Relaxed surfaces of SrPd2Ag3 (P6/mmm)

Miller indices refer to the conventional cell with roughly a = 5.5 Å, c = 4.6 Å. A slab's termination, or an adsorbate's site, needn't be the most stable one. Unless it was free, the lattice is the bulk crystal's, which may come from another functional.

A (0001) slab (6 Ag, 4 Pd and 2 Sr atoms), relaxed in r2SCAN with the first 6 atoms held:
12
Lattice="5.5532 0 0 -2.7766 4.8092 0 0 0 22.2028" pbc="T T F"
Sr 0 0 6.443
Pd 2.777 1.603 6.481
Pd 0 3.206 6.481
Ag 2.777 0 8.718
Ag -1.388 2.405 8.718
Ag 1.388 2.405 8.718
Sr 0 0 11.043
Pd 2.777 1.603 10.984
Pd 0 3.206 10.984
Ag 2.777 0 13.227
Ag -1.388 2.405 13.227
Ag 1.388 2.405 13.227

A (0001) slab with OH added as an adsorbate (6 Ag, 1 H, 1 O, 4 Pd and 2 Sr atoms), relaxed in r2SCAN with the first 6 atoms held:
14
Lattice="5.5532 0 0 -2.7766 4.8092 0 0 0 22.2028" pbc="T T F"
Ag 2.777 0 6.482
Ag -1.388 2.405 6.482
Ag 1.388 2.405 6.482
Sr 0 0 8.718
Pd 2.777 1.603 8.718
Pd 0 3.206 8.718
Ag -1.404 2.432 10.936
Ag 2.791 0.003 10.998
Ag 1.379 2.394 10.998
Pd 2.819 1.639 13.206
Pd -0.053 3.188 13.206
Sr -0.01 0.017 13.308
O -0.981 1.7 14.683
H -1.185 2.052 15.552

A (0001) slab with OH added as an adsorbate (6 Ag, 1 H, 1 O, 4 Pd and 2 Sr atoms), relaxed in r2SCAN with the first 6 atoms held:
14
Lattice="5.5532 0 0 -2.7766 4.8092 0 0 0 22.2028" pbc="T T F"
Ag 2.777 0 6.482
Ag -1.388 2.405 6.482
Ag 1.388 2.405 6.482
Sr 0 0 8.718
Pd 2.777 1.603 8.718
Pd 0 3.206 8.718
Ag -1.388 2.405 10.973
Ag 1.376 2.398 10.981
Ag -0.012 4.802 10.981
Pd 2.821 1.629 13.172
Pd -0.059 3.172 13.243
Sr 2.754 4.796 13.373
O 1.202 3.9 14.851
H 0.833 3.687 15.709

A (0001) slab with O2H added as an adsorbate (6 Ag, 1 H, 2 O, 4 Pd and 2 Sr atoms), relaxed in r2SCAN with the first 6 atoms held:
15
Lattice="5.5532 0 0 -2.7766 4.8092 0 0 0 22.2028" pbc="T T F"
Ag 2.777 0 6.482
Ag -1.388 2.405 6.482
Ag 1.388 2.405 6.482
Sr 0 0 8.718
Pd 2.777 1.603 8.718
Pd 0 3.206 8.718
Ag -1.387 2.408 10.96
Ag 1.378 2.39 10.953
Ag 0.019 4.805 11.016
Pd 2.726 1.783 13.182
Pd 0.039 3.053 13.215
Sr -2.753 4.804 13.613
O -0.675 4.144 14.929
O 3.128 0.453 15.065
H 2.892 0.826 15.925
